Computed properties of Ti2HfZn (I4/mmm)

This crystal was modelled from Ti2NbZn (I4/mmm; itself a constructed crystal) by replacing Nb by Hf.

The DFT code relaxed the cell in r2SCAN, with the DFT code's soft PAW datasets, plane waves to 500 eV, Gaussian smearing of 0.1 eV. A copy was also relaxed with PBEsol.

Computing times, on virtual CPUs of a shared AMD EPYC server
Method | k-points | One run
r2SCAN | 14×14×14 | 61 s on 1 CPU
PBEsol | 14×14×14 | 35 s on 1 CPU
r2SCAN+SOC | 14×14×14 | 76 s on 2 CPUs
HSE06 | 11×11×11 | 33 s on 8 CPUs
One run is the wall time to compute the 4-atom cell from scratch, at fixed geometry with those k-points, plus any analysis of its bands, orbitals and charges, which differs between methods.

The plasma energy is the unscreened one, from the bands' slopes on the Fermi surface, which was sampled on a fine grid of its own, and not on the k-mesh. It is not the plasmon's energy, which is shifted by transitions between bands. Among metals that have been measured, Drude fits to optical data mostly come within 10% of such values for simple and noble metals. They are up to about 40% lower for transition metals and their compounds, and lower still for strongly correlated ones. The mean over directions is a root mean square. Spin-orbit coupling can matter with Hf: in tests on metals with 5d elements, it lowered the plasma energy by 5% typically and 17% at most. The resistivity is only the part that phonons cause in a perfect, ordered crystal, by the Boltzmann equation with harmonic phonons and no thermal expansion. In tests, half of 74 compounds measured 1.1 to 2 times r2SCAN's value, or 1.2 to 2.1 times PBEsol's, in part from their defects. A quarter measured more, carbides often several times as much, and a few about a third less than was computed. Spin-orbit coupling is left out, and can matter with Hf: in tests with Ta, W, Re, Ir and Pt, leaving it out put the resistivity 4 to 36% low. The mean over directions is the inverse of the mean conductivity, and is near a polycrystal's value.

The crystal is tetragonal (I4/mmm). Its primitive cell in POSCAR format:
Ti2HfZn
1.0
-2.0081 2.0081 4.3063
2.0081 -2.0081 4.3063
2.0081 2.0081 -4.3063
Ti Zn Hf
2 1 1
Direct
0.75 0.25 0.5
0.25 0.75 0.5
0.5 0.5 0
0 0 0

At 0 K, r2SCAN finds no imaginary vibration in a supercell of 500 atoms.

Property | r2SCAN | PBEsol
Formation energy (eV/atom) | −0.068 | −0.088
Volume per atom (Å³) | 17.37 | 16.83
Resistivity from phonons at 300 K (mean over directions), in μΩ cm | 69.1 | 46.9
Drude plasma energy (mean over directions), in eV | 2.68 | 2.58

It has no band gap in r2SCAN, and the states at the Fermi level are mainly Ti d. It has none in HSE06 either.